Relaxed structures from a DFT study of the reaction Cl* + H* → HCl(g) (recombinative desorption) at neighbouring atoms of two dimers in one row (Si-Cl and Si-H) on otherwise clean Si(001)-2×1, with one As atom as the first atom's partner in its dimer

They can include metastable forms and reference structures, such as a clean host or a free molecule. Learned potentials proposed many of the starting structures, and made any amorphous part.

A slab (AsClH33Si111, net moment 1 μB), relaxed in r2SCAN+rVV10 with the first 64 atoms held:
146
Lattice="15.3748 0 0 0 15.3748 0 0 0 22.5" pbc="T T F"
H 1.922 0.789 6
H 5.766 0.789 6
H 9.609 0.789 6
H 13.453 0.789 6
H 1.922 3.055 6
H 5.766 3.055 6
H 9.609 3.055 6
H 13.453 3.055 6
H 1.922 4.633 6
H 5.766 4.633 6
H 9.609 4.633 6
H 13.453 4.633 6
H 1.922 6.899 6
H 5.766 6.899 6
H 9.609 6.899 6
H 13.453 6.899 6
H 1.922 8.476 6
H 5.766 8.476 6
H 9.609 8.476 6
H 13.453 8.476 6
H 1.922 10.742 6
H 5.766 10.742 6
H 9.609 10.742 6
H 13.453 10.742 6
H 1.922 12.32 6
H 5.766 12.32 6
H 9.609 12.32 6
H 13.453 12.32 6
H 1.922 14.586 6
H 5.766 14.586 6
H 9.609 14.586 6
H 13.453 14.586 6
Si 1.922 1.922 6.968
Si 5.766 1.922 6.968
Si 9.609 1.922 6.968
Si 13.453 1.922 6.968
Si 1.922 5.766 6.968
Si 5.766 5.766 6.968
Si 9.609 5.766 6.968
Si 13.453 5.766 6.968
Si 1.922 9.609 6.968
Si 5.766 9.609 6.968
Si 9.609 9.609 6.968
Si 13.453 9.609 6.968
Si 1.922 13.453 6.968
Si 5.766 13.453 6.968
Si 9.609 13.453 6.968
Si 13.453 13.453 6.968
Si 0 1.922 8.327
Si 3.844 1.922 8.327
Si 7.687 1.922 8.327
Si 11.531 1.922 8.327
Si 0 5.766 8.327
Si 3.844 5.766 8.327
Si 7.687 5.766 8.327
Si 11.531 5.766 8.327
Si 0 9.609 8.327
Si 3.844 9.609 8.327
Si 7.687 9.609 8.327
Si 11.531 9.609 8.327
Si 0 13.453 8.327
Si 3.844 13.453 8.327
Si 7.687 13.453 8.327
Si 11.531 13.453 8.327
Si 3.866 0 9.688
Si 7.632 -0.001 9.689
Si 11.543 0.001 9.689
Si 15.316 0.002 9.679
Si 3.902 3.842 9.68
Si 7.669 3.842 9.684
Si 11.588 3.844 9.686
Si 15.35 3.845 9.69
Si 3.861 7.687 9.685
Si 7.629 7.689 9.678
Si 11.559 7.688 9.677
Si 15.32 7.686 9.677
Si 3.904 11.531 9.68
Si 7.665 11.532 9.683
Si 11.585 11.53 9.684
Si 15.353 11.529 9.689
Si 1.894 0 10.939
Si 1.949 3.845 10.94
Si 9.632 3.845 10.947
Si 1.893 7.686 10.943
Si 9.591 7.701 10.924
Si 1.951 11.53 10.94
Si 9.63 11.536 10.943
Si 9.582 15.373 10.964
Si 13.429 0.007 11.133
Si 5.79 3.835 11.135
Si 5.743 7.687 11.134
Si 13.439 7.68 11.13
Si 5.788 11.535 11.14
Si 13.47 11.522 11.145
Si 5.744 15.371 11.149
Si 13.47 3.851 11.154
Si 9.636 5.784 12.234
Si 9.609 9.614 12.249
Si 1.923 1.922 12.266
Si 9.61 1.928 12.288
Si 1.922 5.764 12.271
Si 1.924 9.609 12.269
Si 9.58 13.444 12.281
Si 1.926 13.453 12.266
Si 5.754 5.761 12.531
Si 5.763 9.605 12.541
Si 13.457 9.589 12.548
Si 13.473 13.458 12.531
Si 5.768 1.922 12.558
Si 13.454 1.921 12.554
Si 13.439 5.779 12.566
Si 5.776 13.451 12.561
Si 7.808 5.783 13.735
Si 0.109 1.814 13.802
Si 7.791 1.807 13.83
Si 3.736 2.029 13.804
Si 11.432 2.041 13.819
Si 3.738 5.654 13.807
Si 11.379 5.754 13.781
Si 0.103 5.874 13.806
Si 0.109 9.494 13.806
Si 11.402 9.548 13.752
Si 7.812 9.618 13.755
Si 3.741 9.716 13.803
Si 3.741 13.344 13.801
Si 11.446 13.407 13.768
Si 7.808 13.499 13.813
Si 0.113 13.561 13.801
Si 0.989 3.845 14.539
Si 8.734 3.807 14.549
Si 2.862 7.687 14.54
Si 0.988 11.527 14.536
Si 2.853 15.372 14.536
Si 10.51 0.024 14.553
Si 8.512 7.692 14.93
Si 10.774 11.487 14.934
Si 8.38 11.537 14.994
Si 10.948 3.898 15.222
As 10.942 7.673 15.197
Si 8.294 15.345 15.242
Si 0.63 0 15.262
Si 3.215 3.841 15.267
Si 0.639 7.683 15.264
Si 3.213 11.531 15.26
H 7.866 11.499 16.392
Cl 7.711 7.674 16.849

A slab (AsH32Si111, net moment 1 μB), relaxed in r2SCAN+rVV10 with the first 64 atoms held:
144
Lattice="15.3748 0 0 0 15.3748 0 0 0 22.5" pbc="T T F"
H 1.922 0.789 6
H 5.766 0.789 6
H 9.609 0.789 6
H 13.453 0.789 6
H 1.922 3.055 6
H 5.766 3.055 6
H 9.609 3.055 6
H 13.453 3.055 6
H 1.922 4.633 6
H 5.766 4.633 6
H 9.609 4.633 6
H 13.453 4.633 6
H 1.922 6.899 6
H 5.766 6.899 6
H 9.609 6.899 6
H 13.453 6.899 6
H 1.922 8.476 6
H 5.766 8.476 6
H 9.609 8.476 6
H 13.453 8.476 6
H 1.922 10.742 6
H 5.766 10.742 6
H 9.609 10.742 6
H 13.453 10.742 6
H 1.922 12.32 6
H 5.766 12.32 6
H 9.609 12.32 6
H 13.453 12.32 6
H 1.922 14.586 6
H 5.766 14.586 6
H 9.609 14.586 6
H 13.453 14.586 6
Si 1.922 1.922 6.968
Si 5.766 1.922 6.968
Si 9.609 1.922 6.968
Si 13.453 1.922 6.968
Si 1.922 5.766 6.968
Si 5.766 5.766 6.968
Si 9.609 5.766 6.968
Si 13.453 5.766 6.968
Si 1.922 9.609 6.968
Si 5.766 9.609 6.968
Si 9.609 9.609 6.968
Si 13.453 9.609 6.968
Si 1.922 13.453 6.968
Si 5.766 13.453 6.968
Si 9.609 13.453 6.968
Si 13.453 13.453 6.968
Si 0 1.922 8.327
Si 3.844 1.922 8.327
Si 7.687 1.922 8.327
Si 11.531 1.922 8.327
Si 0 5.766 8.327
Si 3.844 5.766 8.327
Si 7.687 5.766 8.327
Si 11.531 5.766 8.327
Si 0 9.609 8.327
Si 3.844 9.609 8.327
Si 7.687 9.609 8.327
Si 11.531 9.609 8.327
Si 0 13.453 8.327
Si 3.844 13.453 8.327
Si 7.687 13.453 8.327
Si 11.531 13.453 8.327
Si 3.866 0 9.687
Si 7.631 0.001 9.684
Si 11.551 0.003 9.68
Si 15.318 0.002 9.678
Si 3.904 3.842 9.68
Si 7.673 3.841 9.685
Si 11.59 3.844 9.685
Si 15.352 3.845 9.689
Si 3.86 7.687 9.685
Si 7.629 7.688 9.677
Si 11.555 7.686 9.677
Si 15.317 7.686 9.677
Si 3.905 11.531 9.683
Si 7.669 11.531 9.688
Si 11.575 11.529 9.692
Si 15.35 11.53 9.69
Si 1.895 0 10.939
Si 9.589 0.003 10.94
Si 1.95 3.844 10.94
Si 9.637 3.842 10.95
Si 1.891 7.686 10.941
Si 9.587 7.691 10.927
Si 1.949 11.531 10.94
Si 9.623 11.525 10.968
Si 5.744 -0.001 11.145
Si 13.431 0.009 11.13
Si 5.791 3.836 11.134
Si 5.743 7.688 11.136
Si 13.435 7.68 11.131
Si 5.791 11.536 11.145
Si 13.465 11.524 11.148
Si 13.473 3.851 11.151
Si 9.636 5.778 12.242
Si 1.924 1.922 12.266
Si 9.613 1.918 12.278
Si 1.918 5.764 12.269
Si 1.918 9.609 12.267
Si 9.603 9.592 12.274
Si 1.925 13.454 12.267
Si 9.583 13.461 12.269
Si 5.751 5.761 12.531
Si 5.752 9.605 12.546
Si 13.455 9.589 12.55
Si 13.472 13.464 12.532
Si 5.77 1.923 12.555
Si 13.456 1.922 12.552
Si 13.439 5.776 12.563
Si 5.773 13.457 12.561
Si 7.798 5.784 13.744
Si 0.11 1.814 13.802
Si 7.797 1.808 13.818
Si 3.738 2.029 13.803
Si 11.435 2.048 13.816
Si 3.735 5.655 13.804
Si 11.384 5.746 13.78
Si 0.101 5.873 13.804
Si 0.105 9.495 13.805
Si 11.405 9.529 13.763
Si 7.788 9.583 13.782
Si 3.73 9.719 13.804
Si 3.739 13.347 13.803
Si 11.441 13.438 13.763
Si 0.112 13.565 13.802
Si 7.806 13.563 13.807
Si 2.853 0 14.537
Si 0.99 3.845 14.537
Si 8.731 3.81 14.534
Si 2.855 7.687 14.538
Si 0.984 11.529 14.534
Si 10.501 0.048 14.56
Si 8.461 11.556 14.81
Si 8.535 7.671 14.923
Si 10.76 11.497 14.873
Si 10.945 3.897 15.223
As 10.957 7.656 15.208
Si 0.629 0.002 15.265
Si 8.283 0 15.275
Si 3.214 3.842 15.264
Si 0.633 7.683 15.264
Si 3.207 11.534 15.261

A slab (AsH32Si111, net moment 1 μB), relaxed in r2SCAN+rVV10 with the first 64 atoms held:
144
Lattice="15.3748 0 0 0 15.3748 0 0 0 22.5" pbc="T T F"
H 1.922 0.789 6
H 5.766 0.789 6
H 9.609 0.789 6
H 13.453 0.789 6
H 1.922 3.055 6
H 5.766 3.055 6
H 9.609 3.055 6
H 13.453 3.055 6
H 1.922 4.633 6
H 5.766 4.633 6
H 9.609 4.633 6
H 13.453 4.633 6
H 1.922 6.899 6
H 5.766 6.899 6
H 9.609 6.899 6
H 13.453 6.899 6
H 1.922 8.476 6
H 5.766 8.476 6
H 9.609 8.476 6
H 13.453 8.476 6
H 1.922 10.742 6
H 5.766 10.742 6
H 9.609 10.742 6
H 13.453 10.742 6
H 1.922 12.32 6
H 5.766 12.32 6
H 9.609 12.32 6
H 13.453 12.32 6
H 1.922 14.586 6
H 5.766 14.586 6
H 9.609 14.586 6
H 13.453 14.586 6
Si 1.922 1.922 6.968
Si 5.766 1.922 6.968
Si 9.609 1.922 6.968
Si 13.453 1.922 6.968
Si 1.922 5.766 6.968
Si 5.766 5.766 6.968
Si 9.609 5.766 6.968
Si 13.453 5.766 6.968
Si 1.922 9.609 6.968
Si 5.766 9.609 6.968
Si 9.609 9.609 6.968
Si 13.453 9.609 6.968
Si 1.922 13.453 6.968
Si 5.766 13.453 6.968
Si 9.609 13.453 6.968
Si 13.453 13.453 6.968
Si 0 1.922 8.327
Si 3.844 1.922 8.327
Si 7.687 1.922 8.327
Si 11.531 1.922 8.327
Si 0 5.766 8.327
Si 3.844 5.766 8.327
Si 7.687 5.766 8.327
Si 11.531 5.766 8.327
Si 0 9.609 8.327
Si 3.844 9.609 8.327
Si 7.687 9.609 8.327
Si 11.531 9.609 8.327
Si 0 13.453 8.327
Si 3.844 13.453 8.327
Si 7.687 13.453 8.327
Si 11.531 13.453 8.327
Si 3.908 0 9.68
Si 7.675 0 9.685
Si 11.596 0 9.683
Si 15.358 0 9.687
Si 3.862 3.844 9.686
Si 7.631 3.844 9.687
Si 11.55 3.842 9.686
Si 15.311 3.843 9.683
Si 3.905 7.687 9.682
Si 7.656 7.687 9.674
Si 11.588 7.687 9.68
Si 15.358 7.687 9.684
Si 3.863 11.531 9.686
Si 7.631 11.531 9.687
Si 11.55 11.532 9.686
Si 15.311 11.531 9.683
Si 1.954 0 10.939
Si 9.643 0 10.944
Si 1.891 3.844 10.94
Si 1.951 7.687 10.942
Si 9.621 7.687 10.921
Si 1.891 11.531 10.94
Si 9.588 3.838 10.952
Si 9.588 11.537 10.951
Si 5.796 0 11.136
Si 13.481 0 11.147
Si 5.741 3.846 11.143
Si 13.424 3.841 11.144
Si 5.789 7.688 11.141
Si 13.478 7.688 11.135
Si 5.741 11.53 11.143
Si 13.424 11.534 11.144
Si 9.575 5.776 12.245
Si 9.575 9.599 12.245
Si 1.924 1.921 12.267
Si 9.616 1.916 12.276
Si 1.919 5.765 12.268
Si 1.918 9.61 12.269
Si 1.924 13.453 12.266
Si 9.615 13.458 12.275
Si 5.766 1.92 12.545
Si 13.458 5.771 12.547
Si 13.457 9.604 12.546
Si 5.766 13.455 12.545
Si 13.452 1.921 12.56
Si 5.767 5.768 12.552
Si 5.767 9.607 12.551
Si 13.452 13.454 12.56
Si 11.393 5.842 13.74
Si 11.393 9.534 13.74
Si 3.741 1.814 13.799
Si 11.425 1.811 13.818
Si 0.111 2.027 13.806
Si 7.791 2.015 13.798
Si 0.107 5.656 13.81
Si 7.807 5.686 13.784
Si 3.737 5.876 13.801
Si 3.738 9.5 13.801
Si 0.106 9.718 13.81
Si 7.807 9.689 13.785
Si 0.112 13.346 13.805
Si 7.792 13.359 13.799
Si 3.741 13.563 13.799
Si 11.424 13.565 13.818
Si 1.004 -0.001 14.537
Si 8.678 0 14.541
Si 2.861 3.845 14.536
Si 10.512 3.829 14.537
Si 0.993 7.687 14.539
Si 2.86 11.532 14.536
Si 10.51 11.547 14.537
Si 8.452 7.687 14.811
Si 8.298 3.85 15.216
As 10.854 7.688 15.208
Si 8.298 11.525 15.218
Si 3.228 0.001 15.263
Si 10.898 0.001 15.276
Si 0.637 3.839 15.266
Si 3.216 7.688 15.263
Si 0.638 11.534 15.265

A slab (AsH32Si111, net moment 1 μB), relaxed in r2SCAN+rVV10 with the first 64 atoms held:
144
Lattice="15.3748 0 0 0 15.3748 0 0 0 22.5" pbc="T T F"
H 1.922 0.789 6
H 5.766 0.789 6
H 9.609 0.789 6
H 13.453 0.789 6
H 1.922 3.055 6
H 5.766 3.055 6
H 9.609 3.055 6
H 13.453 3.055 6
H 1.922 4.633 6
H 5.766 4.633 6
H 9.609 4.633 6
H 13.453 4.633 6
H 1.922 6.899 6
H 5.766 6.899 6
H 9.609 6.899 6
H 13.453 6.899 6
H 1.922 8.476 6
H 5.766 8.476 6
H 9.609 8.476 6
H 13.453 8.476 6
H 1.922 10.742 6
H 5.766 10.742 6
H 9.609 10.742 6
H 13.453 10.742 6
H 1.922 12.32 6
H 5.766 12.32 6
H 9.609 12.32 6
H 13.453 12.32 6
H 1.922 14.586 6
H 5.766 14.586 6
H 9.609 14.586 6
H 13.453 14.586 6
Si 1.922 1.922 6.968
Si 5.766 1.922 6.968
Si 9.609 1.922 6.968
Si 13.453 1.922 6.968
Si 1.922 5.766 6.968
Si 5.766 5.766 6.968
Si 9.609 5.766 6.968
Si 13.453 5.766 6.968
Si 1.922 9.609 6.968
Si 5.766 9.609 6.968
Si 9.609 9.609 6.968
Si 13.453 9.609 6.968
Si 1.922 13.453 6.968
Si 5.766 13.453 6.968
Si 9.609 13.453 6.968
Si 13.453 13.453 6.968
Si 0 1.922 8.327
Si 3.844 1.922 8.327
Si 7.687 1.922 8.327
Si 11.531 1.922 8.327
Si 0 5.766 8.327
Si 3.844 5.766 8.327
Si 7.687 5.766 8.327
Si 11.531 5.766 8.327
Si 0 9.609 8.327
Si 3.844 9.609 8.327
Si 7.687 9.609 8.327
Si 11.531 9.609 8.327
Si 0 13.453 8.327
Si 3.844 13.453 8.327
Si 7.687 13.453 8.327
Si 11.531 13.453 8.327
Si 3.863 0 9.688
Si 7.626 0 9.683
Si 11.548 0 9.685
Si 15.312 0 9.681
Si 3.905 3.843 9.681
Si 7.673 3.842 9.685
Si 11.59 3.844 9.686
Si 15.352 3.845 9.688
Si 3.858 7.687 9.686
Si 7.624 7.687 9.675
Si 11.555 7.687 9.679
Si 15.312 7.687 9.68
Si 3.905 11.532 9.681
Si 7.673 11.533 9.685
Si 11.59 11.531 9.686
Si 15.353 11.53 9.688
Si 1.891 0 10.94
Si 9.58 0 10.943
Si 1.951 3.844 10.939
Si 1.889 7.687 10.942
Si 9.581 7.687 10.922
Si 1.951 11.531 10.939
Si 9.636 3.842 10.951
Si 9.636 11.533 10.951
Si 5.742 0 11.147
Si 13.426 0 11.139
Si 5.794 3.837 11.138
Si 13.474 3.85 11.15
Si 5.742 7.687 11.135
Si 13.432 7.687 11.139
Si 5.794 11.537 11.138
Si 13.474 11.524 11.15
Si 9.636 5.778 12.248
Si 9.636 9.597 12.248
Si 1.924 1.923 12.266
Si 9.613 1.917 12.276
Si 1.92 5.764 12.268
Si 1.92 9.611 12.268
Si 1.925 13.452 12.267
Si 9.613 13.457 12.276
Si 13.457 1.921 12.548
Si 5.754 5.764 12.537
Si 5.754 9.61 12.537
Si 13.457 13.454 12.548
Si 5.773 1.922 12.559
Si 13.441 5.776 12.561
Si 13.441 9.599 12.561
Si 5.773 13.453 12.558
Si 0.11 1.814 13.802
Si 7.802 1.802 13.818
Si 3.739 2.03 13.803
Si 11.435 2.029 13.806
Si 3.735 5.655 13.804
Si 7.801 5.793 13.758
Si 11.389 5.751 13.781
Si 0.102 5.873 13.804
Si 0.102 9.5 13.804
Si 7.8 9.58 13.757
Si 11.389 9.624 13.781
Si 3.735 9.721 13.804
Si 3.739 13.346 13.804
Si 11.435 13.346 13.807
Si 0.109 13.559 13.802
Si 7.802 13.572 13.818
Si 2.852 0 14.536
Si 0.99 3.845 14.537
Si 8.73 3.809 14.539
Si 2.857 7.688 14.536
Si 0.99 11.528 14.538
Si 8.728 11.564 14.539
Si 10.549 0 14.555
Si 8.574 7.687 14.915
Si 10.944 3.888 15.208
As 10.98 7.688 15.186
Si 10.943 11.488 15.207
Si 0.63 -0.001 15.261
Si 8.323 0 15.28
Si 3.215 3.842 15.265
Si 0.636 7.687 15.258
Si 3.216 11.533 15.266
